Relaxed surfaces of IrFe2As3Na3 (Pmmn)

Miller indices refer to the conventional cell with roughly a = 12.0 Å, b = 4.0 Å, c = 7.0 Å. A slab's termination, or an adsorbate's site, needn't be the most stable one. Unless it was free, the lattice is the bulk crystal's, which may come from another functional.

A (001) slab (12 As, 8 Fe, 4 Ir and 12 Na atoms), relaxed in r2SCAN:
36
Lattice="3.9798 0 0 0 11.7805 0 0 0 27.0371" pbc="T T F"
Na 0.995 0.948 7.418
Na 0.995 4.945 7.418
Na 0.995 8.837 7.495
As 2.985 2.945 8.401
As 2.985 6.848 8.468
As 2.985 10.823 8.468
Fe 2.985 1.034 9.896
Ir 0.995 2.944 9.889
Fe 2.985 4.856 9.896
Fe 0.995 6.91 10.002
Ir 2.985 8.835 10.004
Fe 0.995 10.76 10.003
As 0.995 0.961 11.43
As 0.995 4.928 11.429
As 0.995 8.835 11.478
Na 2.985 2.945 12.399
Na 2.985 6.857 12.483
Na 2.985 10.813 12.483
Na 0.995 0.967 14.554
Na 0.995 4.922 14.554
Na 0.995 8.835 14.638
As 2.985 2.944 15.559
As 2.985 6.851 15.607
As 2.985 10.818 15.608
Fe 2.985 1.02 17.035
Ir 0.995 2.945 17.033
Fe 2.985 4.869 17.035
Fe 0.995 6.924 17.141
Ir 2.985 8.835 17.148
Fe 0.995 10.746 17.142
As 0.995 0.958 18.569
As 0.995 4.933 18.569
As 0.995 8.836 18.636
Na 2.985 2.947 19.542
Na 2.985 6.839 19.619
Na 2.985 10.835 19.619
